Relaxed structures from a DFT study of Ga on As's site at the As core of the 30° Shockley partial in GaAs (F-43m)

They can include metastable forms and reference structures, such as a clean host or a free molecule. Learned potentials proposed many of the starting structures, and made any amorphous part.

The defect in the dipole's cell (As287Ga289), relaxed in r2SCAN:
576
Lattice="21.4436 -19.6645 0.9696 20.3312 19.6645 -0.8532 0 0 16.0337" pbc="T T T"
As 12.492 9.404 -0.36
Ga 28.696 10.194 -0.3
As 17.202 6.149 -0.184
As 24.144 6.116 -0.155
Ga 19.521 6.95 -0.152
Ga 26.448 6.926 -0.21
As 19.485 9.4 -0.164
As 26.4 9.375 -0.214
Ga 14.825 10.215 -0.233
Ga 21.799 10.208 -0.158
As 14.85 12.677 -0.206
As 21.916 2.85 -0.072
Ga 17.28 3.704 -0.118
Ga 24.219 3.666 -0.1
As 21.793 12.662 -0.12
Ga 17.181 13.49 -0.132
Ga 24.1 13.474 -0.146
As 24.141 15.926 -0.064
Ga 22.033 0.398 0.046
As 17.249 15.946 -0.045
Ga 19.58 16.779 -0.015
Ga 15.261 0.462 0.058
Ga 26.866 -2.858 0.237
As 13.033 -0.395 0.158
Ga 12.983 -2.839 0.265
As 29.295 -6.941 0.402
As 31.644 -3.585 0.394
Ga 31.622 -6.068 0.496
As 8.294 -7.036 0.59
Ga 10.837 -3.777 0.646
Ga 6.111 -2.915 0.756
Ga 33.999 -2.804 0.86
As 6.156 -0.444 0.873
Ga 3.917 0.436 0.971
As 41.225 -0.423 1.103
Ga 38.936 0.416 1.16
As 4.23 2.877 1.206
As 34.163 -0.36 1.275
Ga 6.602 3.652 1.27
As 6.646 6.119 1.368
Ga 34.488 3.76 1.498
As 34.524 6.207 1.524
Ga 8.985 6.92 1.559
Ga 11.327 10.251 1.618
As 11.428 2.799 1.693
As 32.191 3.003 1.668
As 13.688 6.129 1.725
Ga 29.91 7.011 1.664
As 29.883 9.461 1.684
As 9.604 -0.699 1.845
Ga 13.745 3.672 1.802
Ga 27.684 3.684 1.846
As 27.624 6.143 1.785
Ga 16.016 6.947 1.807
As 15.996 9.404 1.786
As 22.951 9.386 1.843
Ga 18.32 10.215 1.839
Ga 25.258 10.197 1.806
As 25.238 12.646 1.843
As 18.441 2.864 1.911
As 25.387 2.858 1.908
Ga 20.751 3.674 1.921
As 20.679 6.125 1.861
Ga 22.99 6.935 1.852
As 18.331 12.671 1.876
Ga 20.65 13.488 1.896
As 23.228 -0.419 2.048
As 30.046 -0.406 1.952
Ga 25.527 0.404 2.008
As 20.706 15.944 1.981
Ga 23.024 16.772 1.969
As 16.298 -0.4 2.119
Ga 11.769 0.381 2.083
Ga 18.592 0.416 2.075
As 18.732 -16.784 2.205
Ga 21.045 -15.957 2.174
As 21.107 -13.501 2.248
As 21.053 -3.683 2.19
Ga 16.433 -2.852 2.228
Ga 23.364 -2.871 2.192
Ga 16.498 -12.656 2.304
Ga 23.429 -12.687 2.261
As 16.498 -10.206 2.323
As 23.451 -10.23 2.288
Ga 18.809 -9.398 2.284
Ga 25.777 -9.42 2.333
As 25.77 -6.962 2.306
As 18.787 -6.946 2.267
Ga 14.138 -6.098 2.322
Ga 21.102 -6.135 2.255
As 14.143 -3.657 2.294
As 28.057 -3.68 2.284
Ga 30.376 -2.82 2.32
Ga 11.84 -9.34 2.407
As 11.788 -6.834 2.387
Ga 28.094 -6.137 2.378
Ga 32.172 0.661 2.372
As 30.449 -10.266 2.485
As 32.791 -6.936 2.535
Ga 9.552 -3.1 2.527
Ga 7.197 -6.189 2.637
As 7.222 -3.754 2.73
Ga 35.132 -6.148 2.757
As 35.189 -3.689 2.842
Ga 7.52 0.392 2.757
Ga 37.545 -2.885 2.937
As 2.84 -0.427 2.981
Ga 0.555 0.42 3.037
As 37.79 -0.431 3.146
Ga 35.508 0.374 3.239
As 7.803 2.812 3.276
As 35.617 2.866 3.451
Ga 33.365 7.033 3.529
Ga 10.173 3.582 3.617
As 10.166 6.068 3.599
Ga 31.085 3.856 3.682
As 31.048 6.275 3.671
Ga 12.493 6.931 3.703
As 12.492 9.406 3.651
Ga 28.728 10.238 3.716
As 14.931 2.856 3.849
As 28.845 2.866 3.837
As 17.189 6.127 3.827
Ga 26.464 6.951 3.797
As 19.483 9.394 3.845
As 26.428 9.402 3.796
Ga 14.823 10.223 3.777
As 14.841 12.686 3.806
As 21.923 2.855 3.934
Ga 17.256 3.673 3.895
Ga 24.224 3.672 3.907
As 24.16 6.126 3.852
Ga 19.51 6.939 3.858
Ga 21.799 10.209 3.852
As 21.801 12.665 3.889
Ga 17.172 13.493 3.883
Ga 24.111 13.486 3.865
Ga 22.071 0.404 4.045
Ga 28.919 0.383 3.977
As 17.23 15.949 3.976
As 24.157 15.944 3.954
Ga 19.558 16.778 3.999
As 19.779 -0.415 4.068
As 26.634 -0.421 4.056
Ga 15.067 0.412 4.091
As 22.188 -16.783 4.172
Ga 17.579 -15.956 4.225
Ga 24.519 -15.957 4.185
As 17.599 -3.682 4.224
As 24.539 -3.694 4.22
Ga 19.897 -2.867 4.19
As 12.744 -0.431 4.209
As 17.638 -13.497 4.29
As 24.587 -13.502 4.268
Ga 19.95 -12.68 4.259
Ga 26.922 -12.699 4.331
As 19.964 -10.223 4.285
As 26.953 -10.235 4.35
Ga 15.339 -9.389 4.332
Ga 22.282 -9.411 4.287
As 22.267 -6.957 4.268
As 15.304 -6.943 4.312
Ga 17.62 -6.131 4.267
Ga 24.589 -6.148 4.294
Ga 12.949 -2.88 4.297
Ga 26.855 -2.867 4.253
As 13.022 -10.178 4.388
As 29.299 -6.937 4.408
As 31.662 -3.583 4.398
Ga 29.285 -9.412 4.461
Ga 10.66 -6.097 4.48
Ga 31.628 -6.067 4.501
As 8.379 -6.981 4.605
As 10.64 -3.635 4.608
Ga 6.138 -2.903 4.76
As 6.417 -0.442 4.831
Ga 34.04 -2.84 4.852
Ga 4.094 0.413 4.947
Ga 32.259 0.658 4.855
As 41.155 -0.421 5.131
Ga 38.867 0.42 5.201
As 4.25 2.871 5.207
As 34.381 -0.424 5.27
Ga 6.599 3.671 5.27
As 6.649 6.133 5.37
Ga 34.507 3.774 5.467
As 34.525 6.221 5.516
As 32.229 2.985 5.631
Ga 8.988 6.926 5.562
Ga 11.326 10.256 5.627
As 11.387 2.782 5.723
As 13.676 6.113 5.737
Ga 29.9 7.011 5.704
As 29.886 9.447 5.705
Ga 13.725 3.648 5.819
Ga 27.673 3.684 5.825
As 27.617 6.14 5.794
Ga 16.007 6.936 5.815
As 15.992 9.395 5.791
As 22.955 9.387 5.849
Ga 18.318 10.209 5.845
Ga 25.264 10.198 5.812
As 30.25 -0.348 5.946
As 18.442 2.857 5.917
As 25.379 2.855 5.918
Ga 20.752 3.671 5.927
As 20.681 6.123 5.867
Ga 22.992 6.934 5.856
As 25.249 12.647 5.851
As 18.333 12.665 5.88
Ga 20.651 13.487 5.9
Ga 18.601 0.408 6.044
Ga 25.489 0.401 6.047
As 20.703 15.943 5.984
Ga 23.014 16.781 5.969
As 16.311 -0.42 6.065
As 23.201 -0.425 6.077
As 18.716 -16.78 6.216
Ga 21.034 -15.953 6.185
As 21.054 -3.687 6.208
Ga 16.422 -2.871 6.212
Ga 23.364 -2.875 6.206
As 21.102 -13.498 6.257
Ga 16.501 -12.654 6.306
Ga 23.423 -12.679 6.27
As 16.496 -10.205 6.329
As 23.451 -10.223 6.295
Ga 18.808 -9.399 6.293
Ga 25.779 -9.414 6.342
As 25.779 -6.954 6.313
As 18.782 -6.948 6.275
Ga 14.159 -6.152 6.334
Ga 21.098 -6.14 6.264
As 14.129 -3.703 6.285
As 28.082 -3.661 6.288
Ga 30.406 -2.782 6.318
Ga 11.631 0.38 6.282
Ga 11.871 -9.433 6.424
As 11.863 -6.998 6.409
Ga 28.107 -6.124 6.385
As 30.45 -10.262 6.492
As 32.787 -6.932 6.547
Ga 7.219 -6.209 6.636
As 7.22 -3.771 6.741
Ga 9.52 -3.002 6.691
Ga 35.125 -6.143 6.776
As 35.174 -3.684 6.878
As 2.87 -0.417 6.924
Ga 37.523 -2.87 6.959
Ga 0.582 0.423 6.996
Ga 7.349 0.429 6.962
As 37.706 -0.409 7.201
As 9.518 -0.609 7.283
Ga 35.411 0.457 7.328
As 7.759 2.849 7.298
As 35.596 2.92 7.467
Ga 10.149 3.6 7.64
As 10.155 6.079 7.61
Ga 33.371 6.997 7.552
Ga 31.086 3.733 7.669
As 31.069 6.185 7.669
Ga 12.488 6.933 7.711
As 12.491 9.407 7.658
Ga 28.719 10.223 7.722
As 28.816 2.885 7.835
As 17.194 6.132 7.833
Ga 26.455 6.936 7.807
As 26.422 9.387 7.804
Ga 14.824 10.217 7.784
As 14.848 12.678 7.811
Ga 29.005 0.44 7.91
As 21.916 2.85 7.944
As 14.95 2.85 7.855
Ga 17.263 3.681 7.899
Ga 24.22 3.669 7.917
As 24.15 6.121 7.862
Ga 19.514 6.941 7.865
As 19.483 9.394 7.852
Ga 21.798 10.206 7.857
As 21.796 12.661 7.895
Ga 17.177 13.491 7.884
Ga 24.105 13.476 7.867
As 26.707 -0.412 8.032
As 17.244 15.948 7.974
As 24.128 15.929 7.954
Ga 19.573 16.782 8.005
As 19.731 -0.416 8.083
Ga 15.22 0.411 8.074
Ga 22.032 0.398 8.062
As 22.191 -16.781 8.172
Ga 24.521 -15.957 8.185
Ga 17.578 -15.949 8.241
As 17.573 -3.685 8.227
As 24.553 -3.689 8.226
Ga 19.877 -2.867 8.194
As 12.973 -0.458 8.17
As 17.634 -13.491 8.301
As 24.588 -13.502 8.27
Ga 19.948 -12.678 8.27
Ga 26.923 -12.7 8.338
As 19.965 -10.222 8.294
Ga 15.337 -9.406 8.348
Ga 22.284 -9.41 8.297
As 15.314 -6.956 8.338
As 22.271 -6.956 8.275
Ga 17.622 -6.137 8.282
Ga 24.594 -6.145 8.301
Ga 12.996 -2.918 8.306
Ga 26.869 -2.86 8.253
As 13.029 -10.222 8.423
As 26.953 -10.235 8.36
As 29.295 -6.939 8.419
As 31.645 -3.584 8.411
Ga 29.285 -9.414 8.47
Ga 10.725 -6.307 8.46
Ga 31.622 -6.066 8.513
As 10.768 -3.901 8.526
As 8.388 -7.01 8.607
Ga 6.09 -2.904 8.752
Ga 34 -2.801 8.876
As 6.14 -0.431 8.893
Ga 3.903 0.44 8.994
As 41.224 -0.42 9.121
Ga 38.935 0.418 9.177
As 4.22 2.882 9.225
As 34.166 -0.357 9.291
Ga 6.582 3.681 9.293
As 6.638 6.138 9.392
Ga 34.489 3.756 9.516
As 34.525 6.198 9.542
Ga 8.984 6.923 9.58
Ga 11.326 10.253 9.636
As 11.429 2.803 9.709
As 32.191 3 9.686
As 13.688 6.128 9.74
Ga 29.906 6.995 9.68
As 29.889 9.433 9.701
As 9.587 -0.622 9.803
Ga 13.745 3.671 9.818
As 27.621 6.132 9.801
Ga 16.015 6.945 9.822
As 15.995 9.402 9.801
Ga 25.263 10.198 9.816
As 25.254 12.649 9.849
As 18.435 2.856 9.928
As 25.385 2.853 9.924
Ga 20.747 3.669 9.936
Ga 27.681 3.677 9.862
As 20.678 6.122 9.877
Ga 22.989 6.934 9.867
As 22.954 9.386 9.857
Ga 18.319 10.213 9.853
As 18.328 12.67 9.889
Ga 20.645 13.488 9.907
As 30.047 -0.408 9.97
Ga 25.526 0.401 10.024
As 20.704 15.944 10
Ga 23.021 16.774 9.985
As 16.284 -0.417 10.134
As 23.227 -0.422 10.064
Ga 11.774 0.39 10.109
Ga 18.582 0.407 10.087
As 18.728 -16.782 10.222
Ga 21.042 -15.955 10.193
As 21.057 -3.686 10.204
Ga 16.424 -2.869 10.231
Ga 23.367 -2.873 10.207
As 21.105 -13.5 10.266
Ga 16.497 -12.661 10.323
Ga 23.427 -12.687 10.28
As 16.5 -10.211 10.344
As 23.449 -10.23 10.306
Ga 18.811 -9.402 10.302
As 18.789 -6.95 10.286
As 25.769 -6.964 10.324
Ga 21.103 -6.139 10.272
As 14.133 -3.706 10.318
As 28.057 -3.681 10.302
Ga 30.376 -2.821 10.338
Ga 25.776 -9.422 10.354
Ga 14.162 -6.158 10.356
Ga 28.094 -6.138 10.396
Ga 9.55 -3.013 10.428
Ga 32.173 0.659 10.39
As 30.449 -10.263 10.504
Ga 11.876 -9.452 10.46
As 11.87 -7.018 10.469
As 32.79 -6.934 10.553
Ga 7.227 -6.212 10.627
As 7.25 -3.769 10.695
Ga 35.13 -6.146 10.774
Ga 7.498 0.403 10.779
As 35.188 -3.688 10.86
Ga 37.542 -2.884 10.957
As 2.836 -0.427 11.005
Ga 0.551 0.421 11.059
As 37.79 -0.43 11.164
Ga 35.508 0.374 11.259
As 7.799 2.816 11.284
As 35.616 2.865 11.472
Ga 10.175 3.571 11.64
As 10.165 6.06 11.617
Ga 33.377 6.997 11.57
Ga 31.084 3.849 11.701
As 31.05 6.265 11.688
Ga 12.491 6.927 11.719
As 12.491 9.403 11.667
Ga 28.727 10.221 11.722
As 17.187 6.124 11.842
Ga 26.462 6.944 11.81
As 26.424 9.394 11.808
Ga 14.822 10.221 11.793
As 14.841 12.685 11.822
As 14.929 2.85 11.864
As 21.922 2.853 11.949
As 28.843 2.862 11.854
Ga 17.255 3.67 11.912
Ga 24.223 3.669 11.922
As 24.157 6.122 11.868
Ga 19.508 6.937 11.874
As 19.48 9.392 11.858
Ga 21.796 10.206 11.863
As 21.796 12.663 11.896
Ga 17.172 13.491 11.899
Ga 24.104 13.48 11.863
Ga 28.917 0.38 11.994
As 17.231 15.947 11.993
As 24.178 15.937 11.957
Ga 19.559 16.776 12.017
As 19.778 -0.416 12.08
As 26.632 -0.423 12.073
Ga 15.065 0.406 12.111
Ga 22.07 0.402 12.058
As 22.186 -16.782 12.191
Ga 17.578 -15.957 12.245
Ga 24.517 -15.958 12.208
As 17.6 -3.684 12.227
As 24.538 -3.695 12.237
Ga 19.897 -2.867 12.197
As 12.742 -0.445 12.227
As 17.637 -13.497 12.311
As 24.586 -13.503 12.289
Ga 19.949 -12.68 12.279
As 19.964 -10.223 12.305
Ga 22.282 -9.411 12.306
As 22.267 -6.957 12.287
Ga 17.631 -6.135 12.292
Ga 24.589 -6.149 12.312
Ga 12.976 -2.89 12.32
Ga 26.854 -2.868 12.27
Ga 26.922 -12.702 12.361
As 13.047 -10.231 12.441
As 26.953 -10.237 12.374
Ga 15.348 -9.399 12.361
As 15.322 -6.952 12.355
As 29.298 -6.938 12.427
Ga 10.678 -6.171 12.447
As 31.66 -3.583 12.417
Ga 29.285 -9.412 12.48
Ga 31.627 -6.067 12.519
As 10.673 -3.7 12.477
As 8.377 -6.998 12.616
Ga 6.173 -2.92 12.742
As 6.427 -0.463 12.849
Ga 34.039 -2.841 12.871
Ga 32.257 0.655 12.875
Ga 4.099 0.405 12.972
As 41.153 -0.423 13.151
Ga 38.866 0.419 13.22
As 4.257 2.862 13.225
As 34.381 -0.426 13.289
Ga 6.615 3.639 13.3
As 6.655 6.11 13.397
Ga 34.51 3.764 13.498
As 34.532 6.208 13.556
Ga 8.989 6.92 13.581
Ga 11.326 10.253 13.643
As 11.382 2.744 13.744
As 32.229 2.983 13.651
Ga 29.9 7.007 13.717
As 29.882 9.446 13.719
Ga 13.72 3.635 13.835
Ga 27.672 3.683 13.84
As 13.672 6.103 13.751
As 27.615 6.139 13.81
Ga 16.005 6.932 13.83
As 15.991 9.393 13.806
Ga 25.248 10.179 13.822
As 18.445 2.861 13.933
As 25.378 2.855 13.934
Ga 20.754 3.67 13.942
As 20.678 6.121 13.884
Ga 22.988 6.927 13.871
As 22.943 9.377 13.863
Ga 18.318 10.207 13.861
As 25.205 12.623 13.856
As 18.334 12.664 13.895
Ga 20.653 13.485 13.914
As 30.247 -0.349 13.964
As 20.716 15.941 13.996
Ga 23.034 16.774 13.98
As 16.32 -0.411 14.081
As 23.199 -0.423 14.092
Ga 18.607 0.413 14.057
Ga 25.488 0.401 14.063
As 18.716 -16.782 14.235
Ga 21.034 -15.954 14.205
As 21.049 -3.685 14.222
Ga 16.438 -2.864 14.216
Ga 23.359 -2.874 14.221
As 21.102 -13.499 14.276
Ga 16.503 -12.656 14.33
Ga 23.423 -12.679 14.29
As 23.451 -10.223 14.314
Ga 18.811 -9.397 14.315
As 25.778 -6.953 14.332
As 18.787 -6.946 14.301
Ga 21.1 -6.137 14.284
As 14.154 -3.674 14.31
As 28.079 -3.661 14.306
Ga 30.403 -2.783 14.336
Ga 11.626 0.331 14.32
As 16.501 -10.206 14.358
Ga 11.868 -9.434 14.443
Ga 25.779 -9.413 14.363
As 11.856 -6.981 14.42
Ga 14.159 -6.122 14.359
Ga 28.105 -6.124 14.402
As 30.45 -10.267 14.509
As 32.787 -6.935 14.564
Ga 7.161 -6.248 14.628
Ga 9.555 -3.267 14.604
Ga 35.126 -6.146 14.794
As 7.205 -3.816 14.752
As 35.173 -3.685 14.895
As 2.874 -0.424 14.942
Ga 37.524 -2.874 14.976
Ga 7.42 0.333 14.978
Ga 0.585 0.42 15.014
As 37.706 -0.413 15.219
As 9.569 -0.821 15.315
Ga 35.411 0.451 15.348
As 7.795 2.782 15.318
As 35.6 2.911 15.492
As 10.159 6.072 15.625
Ga 33.365 7.015 15.577
Ga 10.162 3.59 15.658
Ga 31.086 3.736 15.687
As 31.067 6.193 15.687
Ga 12.49 6.929 15.727
Ga 29.004 0.443 15.927
As 14.971 2.887 15.871
As 28.816 2.889 15.852
As 26.705 -0.409 16.049
As 19.733 -0.413 16.1
As 22.196 -16.784 16.189
Ga 24.528 -15.963 16.203
As 17.571 -3.674 16.246
As 24.548 -3.686 16.243
Ga 19.875 -2.864 16.212
Ga 17.58 -15.952 16.26
As 17.638 -13.494 16.321
As 24.591 -13.506 16.286
Ga 19.95 -12.678 16.289
As 19.968 -10.222 16.314
Ga 22.285 -9.408 16.315
As 22.273 -6.953 16.294
Ga 10.542 -6.237 16.339
Ga 17.618 -6.126 16.301
Ga 24.594 -6.141 16.319
Ga 26.927 -12.708 16.356
As 13.021 -10.189 16.45
As 26.954 -10.241 16.377
Ga 15.335 -9.388 16.367
As 15.305 -6.938 16.359
Ga 29.285 -9.416 16.486
